Relaxed structures from a DFT study of interstitial N at the coincidence interface of B20 CoSi(001) with O-terminated α-quartz SiO2(0001)

They can include metastable forms and reference structures, such as a clean host or a free molecule. Learned potentials proposed many of the starting structures, and made any amorphous part.

A slab (Co81NO84Si116, net moment 17.1 μB), relaxed in r2SCAN with the first 53 atoms held:
282
Lattice="8.7644 0 0 -4.3822 17.5288 0 0 0 35.24" pbc="T T F"
Si 1.779 1.91 15.223
Si 1.935 6.838 15.227
Si 5.923 9.866 15.174
Si 1.665 12.05 15.224
Si -2.712 14.77 15.237
Si 5.79 0.029 15.268
Si 5.902 5.007 15.296
O 5.599 11.293 15.894
O 2.257 5.487 15.989
O 2.32 0.68 16.086
O -2.026 13.551 16.119
O 5.605 1.396 16.151
O 0.958 2.953 16.174
O -3.425 15.816 16.23
O 1.158 16.252 16.186
O 5.63 6.295 16.271
O 6.083 8.739 16.335
O 1.351 13.187 16.349
O 1.503 8 16.36
O 1.635 10.843 16.373
O 6.093 3.86 16.478
Si -2.283 12.115 17.011
Si 5.41 2.585 17.376
Si 5.689 7.503 17.513
Co 2.191 9.478 17.699
Si 1.246 11.928 17.727
Si 1.324 3.064 17.773
Si 1.353 16.142 17.834
Si -3.097 16.15 17.826
Co 2.169 0.791 17.932
Co 6.529 5.221 17.875
Co 2.159 5.287 17.875
Si 1.224 7.343 17.906
Co -2.199 9.685 18.043
Co 2.145 14.01 18.05
Co 6.538 0.801 18.093
Co -2.212 14.024 18.121
Si -0.047 0.686 18.599
Si -0.047 5.081 18.567
Si -0.059 9.455 18.641
Si 4.325 13.792 18.649
Co 3.506 2.916 18.703
Si 4.292 5.077 18.677
Si 4.324 9.534 18.676
Co -0.844 11.763 18.687
Si 4.316 0.619 18.761
Co 7.871 2.94 18.836
Co -0.959 7.318 18.767
Co 3.523 7.393 18.766
Si -0.055 13.936 18.759
Co 3.342 11.687 18.855
Co -0.933 16.084 18.909
Co 3.48 16.097 18.883
O 3.845 3.483 6.539
O -0.759 5.767 6.504
O 3.689 8.118 6.612
O -0.452 11.101 6.554
O -0.427 16.067 6.57
O 7.145 1.26 6.73
O 3.514 12.852 6.779
O 6.403 2.261 7.747
O 1.091 4.448 7.749
O 1.153 9.531 7.787
O 1.087 14.442 7.922
O 2.408 15.054 7.931
O 2.391 5.026 8.038
Si -0.18 5.531 7.992
Si 3.534 3.782 8.101
Si 3.534 8.794 8.071
O 2.46 10.093 8.079
Si -0.07 10.655 8.056
Si 3.469 13.756 8.112
Si -0.099 15.623 8.083
Si 7.654 1.36 8.266
O 4.858 14.467 8.53
O 0.305 1.996 8.612
O 4.871 9.464 8.671
O 0.434 6.812 8.753
O -1.309 9.95 8.807
O 2.897 2.531 8.917
O 4.762 4.417 8.932
O 7.419 4.906 8.924
O -1.329 14.919 8.851
O 0.473 11.816 9.034
O 0.454 16.81 9.033
O 3.007 7.638 9.075
O 7.365 0.18 9.314
O 2.987 12.826 9.346
Si 6.145 9.564 9.648
Si -2.712 14.599 9.603
Si 1.511 2.2 9.673
Si 6.119 4.526 9.795
Si 1.615 7.2 9.77
Si 1.659 12.228 10.034
Si 1.663 17.113 10.045
O 6.436 8.154 10.388
O -2.512 13.226 10.437
O 1.641 0.845 10.519
O 6.432 3.108 10.526
O 1.103 8.463 10.641
O 1.17 3.414 10.684
O -3.095 15.759 10.658
O 1.898 5.979 10.789
O 5.811 10.657 10.8
O 2.117 15.776 10.825
O 5.87 5.642 10.947
O 2.116 10.939 10.897
O 5.526 0.693 11.108
O 1.068 13.343 11.058
Si -2.836 12.089 11.518
Si -2.983 17.123 11.494
Si 1.473 4.676 11.626
Si 6.088 7.114 11.56
Si 1.508 9.65 11.632
Si 5.98 2.114 11.721
Si 1.545 14.667 11.842
O 4.736 7.596 12.313
O 4.554 12.427 12.311
O 0.131 10.046 12.374
O 4.411 17.276 12.367
O 4.735 2.748 12.516
O 0.104 4.937 12.453
O -1.69 17.076 12.459
O 2.695 4.414 12.645
O -1.655 12.006 12.641
O 0.276 15.269 12.624
O 7.238 1.89 12.718
O -1.481 7.051 12.667
O 2.623 9.185 12.696
O 2.722 14.288 12.887
Si 8.181 0.793 13.449
Si 3.841 8.401 13.371
Si -0.636 11.01 13.387
Si -0.648 16.324 13.415
Si 3.781 3.595 13.49
Si -0.537 6.008 13.468
Si 3.833 13.282 13.466
O 0.698 1.521 14.087
O 0.285 17.456 14.109
O 0.655 6.791 14.222
O 4.75 9.492 14.162
O 0.442 11.905 14.204
O 4.721 4.652 14.303
O 4.942 14.137 14.266
O -1.427 10.051 14.434
O 3.053 2.633 14.539
O 3.241 7.379 14.455
O 3.068 12.246 14.478
O -1.494 15.453 14.476
O 7.267 0.054 14.586
O 7.304 5.21 14.551
Co 1.252 2.032 20.027
Si 6.475 4.248 20.007
Si 2.147 4.277 20.017
Co 5.617 6.395 20.032
Si 2.134 8.648 20.025
Co 1.223 10.751 19.993
Co 5.621 2.048 20.088
Co 1.253 6.404 20.053
Si 6.479 8.627 20.069
Co 5.625 10.807 20.116
Si -2.285 12.99 20.099
Si 2.11 13.039 20.116
Co -3.166 15.182 20.124
Si -2.278 17.413 20.117
Si 2.132 17.414 20.127
Co 1.242 15.193 20.17
Si 3.479 2.075 20.886
Si 7.873 2.071 20.903
Co 4.374 4.195 20.948
Si -0.894 6.439 20.857
Si 3.489 6.448 20.875
Si -0.916 10.831 20.86
Si 3.488 10.823 20.91
Co 0.023 4.188 20.966
Co 0.005 8.586 20.96
Co 4.381 8.582 20.976
Co 0.004 12.948 20.999
Co 4.365 12.953 21.031
Si -0.911 15.203 20.97
Si 3.49 15.206 20.951
Co 0.01 17.35 21.049
Co 4.378 17.357 21.037
Co 2.175 5.117 22.215
Co 6.561 5.116 22.18
Co -2.217 9.5 22.225
Co 2.176 9.513 22.203
Co 2.174 0.758 22.256
Co 6.569 0.763 22.272
Si 1.31 2.884 22.302
Si 5.666 2.891 22.295
Si 1.305 7.251 22.263
Si 5.688 7.253 22.274
Si 1.29 11.626 22.294
Si 5.7 11.642 22.339
Co -2.214 13.879 22.274
Co 2.192 13.881 22.29
Si -3.082 16.026 22.341
Si 1.299 16.029 22.379
Si -0.076 5.087 23.082
Si 4.308 5.075 23.088
Co -0.949 7.314 23.123
Co 3.445 7.308 23.128
Si -0.098 9.464 23.089
Si 4.325 9.457 23.124
Si -0.073 13.84 23.135
Si -0.075 0.707 23.162
Si 4.283 0.695 23.183
Co 3.442 2.93 23.168
Co 7.787 2.956 23.154
Co -0.934 11.687 23.183
Co 3.431 11.688 23.163
Si 4.329 13.826 23.174
Co -0.955 16.111 23.199
Co 3.416 16.086 23.214
Co 5.606 2.012 24.428
Co 1.239 6.386 24.402
Co 5.627 6.383 24.409
Si 2.145 8.61 24.438
Co 1.27 10.718 24.395
Co 1.245 2.025 24.452
Si 2.118 4.244 24.485
Si 6.507 4.269 24.52
Si 6.506 8.628 24.504
Co 5.629 10.771 24.485
Si 2.11 12.922 24.522
Co 1.288 15.123 24.515
Co -3.132 15.16 24.474
Si -2.233 12.995 24.578
Si -2.274 17.386 24.644
Si 2.106 17.381 24.644
Si -0.934 15.158 25.223
Si 3.478 2.095 25.342
Si 7.875 2.112 25.306
Co -0.011 4.246 25.326
Co 4.375 4.238 25.33
Si -0.884 6.458 25.297
Si 3.515 6.453 25.305
Co -0.02 8.596 25.279
Co 4.381 8.558 25.337
Si -0.815 10.838 25.411
Si 3.49 10.855 25.368
Co -0.033 13.021 25.353
Co 4.432 12.953 25.434
Si 3.567 15.188 25.387
Co 4.308 17.42 25.352
Co -0.014 17.348 25.492
Co 2.217 9.448 26.54
Co 2.165 5.17 26.565
Co 6.547 5.209 26.61
Si 1.28 7.341 26.637
Co -2.231 9.518 26.617
Co 2.253 13.713 26.565
Co 2.174 0.844 26.715
Co 6.494 0.978 26.661
Co -2.17 13.918 26.778
Si 1.252 2.98 26.89
Si 5.638 7.297 26.929
Co 0.995 11.415 26.873
Si 5.694 11.637 26.91
Si 5.637 3.089 26.979
Co 2.35 16.218 27.016
Co 0.271 15.085 27.104
Co -3.68 16.158 27.212
Co 7.839 3.022 27.448
Si -1.466 16.357 27.404
Si -0.105 0.858 27.457
Si 4.386 0.974 27.524
Co 3.439 3.061 27.463
Si 4.3 5.191 27.521
Co -0.875 7.346 27.473
Co 3.391 7.317 27.483
Si -0.114 9.481 27.514
Si 4.325 9.455 27.523
Co 3.368 11.601 27.549
Si 4.444 14.037 27.509
Si -0.081 5.111 27.579
Si -0.295 12.989 27.684
N 3.086 13.355 28.369
Si 1.648 6.314 28.742
Si 1.821 14.544 28.736
Si 1.901 10.307 28.755

A slab (Co81NO84Si116, net moment 17.3 μB), relaxed in r2SCAN with the first 53 atoms held:
282
Lattice="8.7644 0 0 -4.3822 17.5288 0 0 0 35.24" pbc="T T F"
Si 1.779 1.91 15.223
Si 1.935 6.838 15.227
Si 5.923 9.866 15.174
Si 1.665 12.05 15.224
Si -2.712 14.77 15.237
Si 5.79 0.029 15.268
Si 5.902 5.007 15.296
O 5.599 11.293 15.894
O 2.257 5.487 15.989
O 2.32 0.68 16.086
O -2.026 13.551 16.119
O 5.605 1.396 16.151
O 0.958 2.953 16.174
O -3.425 15.816 16.23
O 1.158 16.252 16.186
O 5.63 6.295 16.271
O 6.083 8.739 16.335
O 1.351 13.187 16.349
O 1.503 8 16.36
O 1.635 10.843 16.373
O 6.093 3.86 16.478
Si -2.283 12.115 17.011
Si 5.41 2.585 17.376
Si 5.689 7.503 17.513
Co 2.191 9.478 17.699
Si 1.246 11.928 17.727
Si 1.324 3.064 17.773
Si 1.353 16.142 17.834
Si -3.097 16.15 17.826
Co 2.169 0.791 17.932
Co 6.529 5.221 17.875
Co 2.159 5.287 17.875
Si 1.224 7.343 17.906
Co -2.199 9.685 18.043
Co 2.145 14.01 18.05
Co 6.538 0.801 18.093
Co -2.212 14.024 18.121
Si -0.047 0.686 18.599
Si -0.047 5.081 18.567
Si -0.059 9.455 18.641
Si 4.325 13.792 18.649
Co 3.506 2.916 18.703
Si 4.292 5.077 18.677
Si 4.324 9.534 18.676
Co -0.844 11.763 18.687
Si 4.316 0.619 18.761
Co 7.871 2.94 18.836
Co -0.959 7.318 18.767
Co 3.523 7.393 18.766
Si -0.055 13.936 18.759
Co 3.342 11.687 18.855
Co -0.933 16.084 18.909
Co 3.48 16.097 18.883
O 3.844 3.49 6.537
O -0.758 5.768 6.502
O 3.687 8.115 6.612
O -0.444 11.118 6.561
O -0.39 16.172 6.607
O 7.131 1.282 6.724
O 3.473 12.951 6.711
O 6.386 2.271 7.752
O 1.081 4.444 7.756
O 1.141 9.523 7.784
O 2.356 15.03 7.894
O 2.382 5.024 8.034
Si -0.188 5.53 7.994
O 1.04 14.418 8.021
Si 3.526 3.781 8.1
Si 3.526 8.787 8.071
O 2.449 10.084 8.077
Si -0.078 10.65 8.06
Si 3.443 13.761 8.105
Si -0.115 15.638 8.1
Si 7.637 1.364 8.263
O 4.831 14.46 8.539
O 0.287 1.996 8.62
O 4.857 9.463 8.676
O 0.425 6.811 8.757
O -1.323 9.939 8.794
O -1.359 14.914 8.828
O 2.885 2.53 8.909
O 4.752 4.413 8.937
O 7.409 4.907 8.923
O 3 7.631 9.076
O 0.459 11.796 9.057
O 0.418 16.819 9.07
O 7.343 0.173 9.297
O 2.978 12.817 9.333
Si 6.137 9.56 9.647
Si -2.728 14.595 9.6
Si 1.501 2.197 9.671
Si 6.111 4.524 9.796
Si 1.609 7.197 9.773
Si 1.657 12.222 10.036
Si 1.654 17.113 10.054
O 6.429 8.149 10.386
O -2.518 13.222 10.432
O 1.639 0.838 10.511
O 6.428 3.105 10.526
O 1.101 8.46 10.645
O 1.168 3.406 10.689
O -3.1 15.753 10.662
O 1.892 5.973 10.788
O 5.811 10.653 10.8
O 2.117 15.767 10.814
O 2.127 10.933 10.896
O 5.865 5.638 10.95
O 5.54 0.688 11.13
O 1.073 13.332 11.069
Si -2.838 12.088 11.517
Si -2.987 17.121 11.492
Si 1.47 4.671 11.628
Si 6.084 7.111 11.561
Si 1.509 9.649 11.632
Si 5.984 2.118 11.729
Si 1.545 14.665 11.841
O 4.735 7.594 12.315
O 4.552 12.428 12.31
O 0.133 10.052 12.371
O 4.405 17.282 12.361
O 4.735 2.75 12.519
O 0.103 4.933 12.456
O -1.696 17.077 12.461
O 2.694 4.414 12.646
O -1.657 12.007 12.639
O 0.275 15.274 12.616
O 7.243 1.905 12.727
O -1.482 7.049 12.665
O 2.619 9.182 12.701
O 2.723 14.294 12.89
Si 8.181 0.797 13.449
Si 3.84 8.401 13.373
Si -0.637 11.012 13.386
Si -0.65 16.325 13.413
Si 3.78 3.597 13.492
Si -0.537 6.007 13.468
Si 3.832 13.284 13.465
O 0.702 1.518 14.086
O 0.283 17.454 14.11
O 0.656 6.791 14.221
O 4.749 9.493 14.163
O 0.44 11.906 14.206
O 4.72 4.654 14.303
O 4.942 14.137 14.267
O -1.428 10.051 14.432
O 3.053 2.635 14.542
O 3.243 7.378 14.458
O 3.067 12.247 14.476
O -1.493 15.45 14.475
O 7.266 0.055 14.584
O 7.304 5.21 14.552
Co 1.253 2.031 20.025
Si 6.477 4.246 20.007
Si 2.147 4.277 20.017
Co 5.621 6.393 20.03
Si 2.136 8.649 20.029
Co 1.223 10.75 19.994
Co 5.622 2.047 20.087
Co 1.258 6.408 20.051
Si 6.48 8.627 20.064
Co 5.623 10.809 20.117
Si -2.288 12.992 20.099
Si 2.109 13.037 20.116
Co -3.169 15.181 20.124
Si -2.28 17.413 20.118
Si 2.131 17.413 20.127
Co 1.238 15.191 20.172
Si 3.478 2.073 20.886
Si 7.876 2.07 20.902
Co 4.375 4.191 20.946
Si -0.89 6.435 20.854
Si 3.491 6.445 20.871
Si -0.912 10.832 20.858
Si 3.484 10.825 20.916
Co 0.025 4.186 20.963
Co 0.008 8.586 20.968
Co 4.384 8.583 20.973
Co 0.009 12.948 21.002
Co 4.357 12.954 21.038
Si -0.916 15.205 20.971
Si 3.487 15.207 20.951
Co 0.01 17.351 21.046
Co 4.376 17.357 21.036
Co 2.185 5.113 22.218
Co 6.567 5.111 22.177
Co -2.204 9.5 22.219
Co 2.171 9.521 22.218
Co 2.166 0.759 22.256
Co 6.572 0.76 22.274
Si 1.312 2.884 22.303
Si 5.67 2.889 22.291
Si 1.31 7.244 22.265
Si 5.695 7.246 22.265
Si 1.289 11.633 22.319
Si 5.698 11.648 22.326
Co -2.22 13.882 22.274
Co 2.19 13.883 22.285
Si -3.095 16.021 22.349
Si 1.297 16.033 22.377
Co 7.794 2.95 23.15
Si -0.068 5.087 23.076
Si 4.318 5.066 23.089
Co -0.938 7.311 23.114
Co 3.454 7.295 23.116
Si 4.316 9.45 23.11
Si -0.084 9.464 23.104
Si -0.075 13.845 23.139
Si -0.072 0.695 23.172
Si 4.274 0.691 23.18
Co 3.444 2.925 23.172
Co -0.934 11.688 23.172
Co 3.411 11.71 23.197
Si 4.319 13.834 23.181
Co -0.974 16.107 23.192
Co 3.424 16.078 23.213
Co 5.61 2.014 24.42
Co 1.261 6.372 24.403
Co 5.641 6.379 24.405
Si 2.148 8.581 24.431
Co 1.274 10.718 24.443
Co 5.62 10.763 24.44
Co 1.241 2.023 24.458
Si 2.135 4.239 24.493
Si 6.515 4.266 24.518
Si 6.517 8.614 24.471
Co 1.296 15.132 24.478
Co -3.16 15.156 24.504
Si -2.248 13.004 24.569
Si 2.137 12.962 24.65
Si -2.29 17.384 24.626
Si 2.105 17.39 24.612
Si -0.93 15.149 25.209
Si 3.474 2.078 25.349
Si 7.882 2.122 25.306
Co -0.002 4.247 25.308
Co 4.386 4.225 25.333
Si 3.528 6.44 25.294
Si -0.866 6.466 25.296
Co 0.008 8.557 25.303
Co 4.408 8.553 25.312
Co -0.032 13.027 25.334
Si 3.507 10.818 25.372
Si -0.828 10.896 25.357
Co 4.398 12.931 25.417
Si 3.517 15.115 25.424
Co 4.305 17.394 25.382
Co -0.034 17.353 25.469
Co 2.235 9.388 26.516
Co -2.209 9.535 26.539
Co 2.166 5.164 26.578
Co 6.575 5.231 26.61
Co 2.141 0.807 26.716
Co 6.495 1.017 26.651
Si 1.312 7.256 26.781
Co -2.212 13.915 26.783
Co 2.187 16.286 26.796
Si 1.26 2.991 26.908
Si 5.724 11.618 26.941
Co 2.154 13.722 26.868
Si 5.637 3.102 27.013
Si 5.713 7.325 26.959
Co 1.131 11.453 26.961
Co 0.205 15.15 27.102
Si -0.125 9.627 27.318
Co -3.928 16.031 27.345
Co 3.503 7.333 27.449
Si -1.643 16.289 27.382
Si -0.111 0.879 27.453
Si 4.372 0.909 27.509
Co 3.44 3.027 27.471
Co 7.852 3.071 27.458
Si -0.039 5.172 27.471
Si 4.3 5.168 27.508
Si 4.396 9.447 27.501
Co -0.794 7.454 27.593
Co 3.493 11.546 27.561
Si -0.274 13.02 27.615
Si 4.422 13.627 27.664
Si 2.862 15.219 28.614
Si 2.115 10.176 28.662
Si 0.168 8.161 29.434
N 1.369 9.22 29.835

A slab (Co81NO84Si116, net moment 17.3 μB), relaxed in r2SCAN with the first 53 atoms held:
282
Lattice="8.7644 0 0 -4.3822 17.5288 0 0 0 35.24" pbc="T T F"
Si 1.779 1.91 15.223
Si 1.935 6.838 15.227
Si 5.923 9.866 15.174
Si 1.665 12.05 15.224
Si -2.712 14.77 15.237
Si 5.79 0.029 15.268
Si 5.902 5.007 15.296
O 5.599 11.293 15.894
O 2.257 5.487 15.989
O 2.32 0.68 16.086
O -2.026 13.551 16.119
O 5.605 1.396 16.151
O 0.958 2.953 16.174
O -3.425 15.816 16.23
O 1.158 16.252 16.186
O 5.63 6.295 16.271
O 6.083 8.739 16.335
O 1.351 13.187 16.349
O 1.503 8 16.36
O 1.635 10.843 16.373
O 6.093 3.86 16.478
Si -2.283 12.115 17.011
Si 5.41 2.585 17.376
Si 5.689 7.503 17.513
Co 2.191 9.478 17.699
Si 1.246 11.928 17.727
Si 1.324 3.064 17.773
Si 1.353 16.142 17.834
Si -3.097 16.15 17.826
Co 2.169 0.791 17.932
Co 6.529 5.221 17.875
Co 2.159 5.287 17.875
Si 1.224 7.343 17.906
Co -2.199 9.685 18.043
Co 2.145 14.01 18.05
Co 6.538 0.801 18.093
Co -2.212 14.024 18.121
Si -0.047 0.686 18.599
Si -0.047 5.081 18.567
Si -0.059 9.455 18.641
Si 4.325 13.792 18.649
Co 3.506 2.916 18.703
Si 4.292 5.077 18.677
Si 4.324 9.534 18.676
Co -0.844 11.763 18.687
Si 4.316 0.619 18.761
Co 7.871 2.94 18.836
Co -0.959 7.318 18.767
Co 3.523 7.393 18.766
Si -0.055 13.936 18.759
Co 3.342 11.687 18.855
Co -0.933 16.084 18.909
Co 3.48 16.097 18.883
O 3.846 3.488 6.538
O -0.76 5.767 6.505
O 3.687 8.126 6.612
O -0.45 11.109 6.558
O -0.422 16.08 6.578
O 7.137 1.268 6.732
O 3.516 12.857 6.784
O 6.392 2.263 7.754
O 1.087 4.447 7.758
O 1.146 9.531 7.795
O 1.081 14.443 7.927
O 2.401 15.057 7.938
O 2.388 5.028 8.031
Si -0.184 5.532 7.994
Si 3.531 3.784 8.101
Si 3.529 8.799 8.073
O 2.454 10.097 8.08
Si -0.076 10.658 8.06
Si 3.464 13.761 8.117
Si -0.103 15.625 8.09
Si 7.646 1.364 8.269
O 4.849 14.476 8.539
O 0.295 2.002 8.617
O 4.864 9.468 8.677
O 0.429 6.815 8.754
O -1.315 9.952 8.809
O -1.338 14.918 8.848
O 2.891 2.535 8.915
O 4.758 4.418 8.934
O 7.415 4.909 8.927
O 0.466 11.818 9.041
O 0.446 16.807 9.048
O 3.002 7.641 9.076
O 7.36 0.178 9.312
O 2.983 12.824 9.346
Si -2.716 14.597 9.607
Si 1.507 2.197 9.673
Si 6.141 9.564 9.652
Si 6.115 4.526 9.797
Si 1.613 7.197 9.771
Si 1.657 12.226 10.037
Si 1.663 17.11 10.05
O 6.433 8.151 10.387
O -2.514 13.217 10.43
O 1.643 0.832 10.504
O 6.429 3.107 10.526
O 1.171 3.4 10.698
O 1.102 8.452 10.653
O -3.09 15.748 10.676
O 1.899 5.967 10.778
O 5.809 10.652 10.809
O 2.121 15.772 10.826
O 2.115 10.932 10.892
O 5.867 5.64 10.951
O 5.531 0.69 11.116
O 1.07 13.339 11.066
Si -2.839 12.089 11.52
Si -2.985 17.123 11.495
Si 1.471 4.673 11.627
Si 6.083 7.115 11.562
Si 1.505 9.648 11.634
Si 5.977 2.115 11.724
Si 1.543 14.668 11.845
O 4.73 7.599 12.31
O 4.55 12.434 12.308
O 0.1 4.943 12.448
O 0.127 10.052 12.37
O 4.405 17.286 12.36
O 4.727 2.751 12.511
O -1.697 17.087 12.468
O -1.659 12.009 12.644
O 0.268 15.276 12.614
O 7.233 1.899 12.726
O 2.689 4.42 12.653
O -1.488 7.053 12.671
O 2.618 9.19 12.705
O 2.715 14.291 12.898
Si 8.179 0.798 13.449
Si 3.838 8.403 13.372
Si -0.638 11.013 13.387
Si -0.652 16.328 13.415
Si 3.778 3.597 13.491
Si -0.539 6.011 13.468
Si 3.831 13.284 13.468
O 0.698 1.522 14.087
O 0.285 17.456 14.109
O 0.655 6.791 14.222
O 4.751 9.493 14.162
O 0.442 11.906 14.204
O 4.722 4.651 14.302
O 4.941 14.138 14.267
O -1.427 10.052 14.434
O 3.053 2.633 14.541
O 3.241 7.38 14.456
O 3.068 12.245 14.478
O -1.494 15.451 14.475
O 7.267 0.054 14.585
O 7.304 5.21 14.552
Co 1.252 2.031 20.023
Si 6.478 4.247 20.005
Si 2.145 4.278 20.014
Co 1.259 6.412 20.047
Co 5.623 6.396 20.029
Si 2.137 8.651 20.027
Co 1.223 10.753 19.994
Co 5.622 2.047 20.086
Si 6.483 8.63 20.067
Co 5.624 10.808 20.12
Si -2.288 12.991 20.101
Si 2.111 13.038 20.119
Co -3.17 15.18 20.125
Si -2.281 17.411 20.118
Si 2.13 17.412 20.128
Co 1.238 15.188 20.175
Si 3.478 2.071 20.883
Si 7.875 2.067 20.901
Co 4.375 4.193 20.941
Si -0.887 6.438 20.853
Si 3.492 6.447 20.866
Si -0.913 10.832 20.862
Si 3.487 10.827 20.916
Co 0.022 4.186 20.961
Co 0.007 8.591 20.964
Co 4.385 8.584 20.975
Co 0.008 12.946 21.004
Co 4.359 12.953 21.041
Si -0.917 15.203 20.972
Si 3.486 15.205 20.956
Co 0.01 17.349 21.048
Co 4.374 17.353 21.039
Co 2.187 5.117 22.212
Co 6.567 5.114 22.174
Co -2.205 9.503 22.227
Co 2.181 9.52 22.212
Co 2.167 0.755 22.254
Co 6.572 0.76 22.27
Si 1.308 2.878 22.295
Si 5.669 2.886 22.288
Si 1.313 7.253 22.254
Si 5.701 7.254 22.264
Si 1.289 11.629 22.315
Si 5.699 11.646 22.338
Co -2.218 13.878 22.277
Co 2.186 13.881 22.296
Si -3.093 16.022 22.349
Si 1.294 16.03 22.387
Co 7.793 2.95 23.148
Si -0.071 5.085 23.071
Si 4.317 5.067 23.079
Co -0.934 7.319 23.122
Co 3.451 7.305 23.119
Si -0.084 9.461 23.105
Si 4.325 9.454 23.116
Si -0.075 13.842 23.142
Si -0.078 0.694 23.173
Si 4.276 0.691 23.184
Co 3.446 2.92 23.156
Co -0.934 11.682 23.191
Co 3.414 11.704 23.2
Si 4.32 13.833 23.184
Co -0.965 16.109 23.191
Co 3.41 16.079 23.225
Co 5.61 2.014 24.414
Si 2.121 4.234 24.447
Co 1.25 6.379 24.376
Co 5.636 6.385 24.391
Co 1.287 10.702 24.42
Co 1.237 2.023 24.453
Si 6.514 4.266 24.502
Si 2.153 8.583 24.461
Si 6.538 8.626 24.505
Co 5.628 10.759 24.465
Co 1.284 15.126 24.517
Co -3.147 15.16 24.487
Si -2.247 12.993 24.584
Si 2.127 12.951 24.646
Si -2.285 17.387 24.634
Si 2.104 17.38 24.651
Si -0.946 15.159 25.21
Si 3.469 2.106 25.342
Si 7.873 2.116 25.303
Co -0.003 4.248 25.313
Co 4.384 4.225 25.314
Si -0.855 6.459 25.29
Si 3.523 6.457 25.284
Co 0.029 8.578 25.314
Co 4.405 8.551 25.313
Co -0.044 13.034 25.341
Si -0.802 10.841 25.401
Si 3.502 10.8 25.371
Co 4.391 12.931 25.411
Si 3.555 15.135 25.424
Co 4.303 17.404 25.376
Co -0.032 17.384 25.472
Co 2.163 5.172 26.491
Co 6.566 5.196 26.582
Co 2.243 9.375 26.593
Co -2.177 9.525 26.605
Co 2.157 0.844 26.721
Co 6.483 1.019 26.663
Co 1.129 11.444 26.779
Co 2.209 13.711 26.835
Co -2.173 13.882 26.775
Si 1.239 2.974 26.875
Si 1.272 7.272 26.88
Si 5.667 7.307 26.868
Si 5.72 11.616 26.934
Co 2.38 16.297 26.938
Si 5.635 3.091 26.966
Co 0.25 15.255 27.062
Co -3.775 16.018 27.293
Co -0.909 7.354 27.428
Si -1.571 16.335 27.384
Si -0.126 0.84 27.456
Si 4.355 0.979 27.497
Co 3.406 3.128 27.5
Co 7.851 3.056 27.453
Si 4.413 5.193 27.463
Co 3.456 7.259 27.462
Si 4.377 9.417 27.527
Si -0.049 9.476 27.543
Co 3.476 11.563 27.504
Si -0.036 5.177 27.569
Si 4.41 13.711 27.615
Si -0.281 12.957 27.666
N 0.863 14.038 28.41
Si 1.896 10.432 28.729
Si 2.421 5.561 28.769
Si 2.063 15.134 28.924
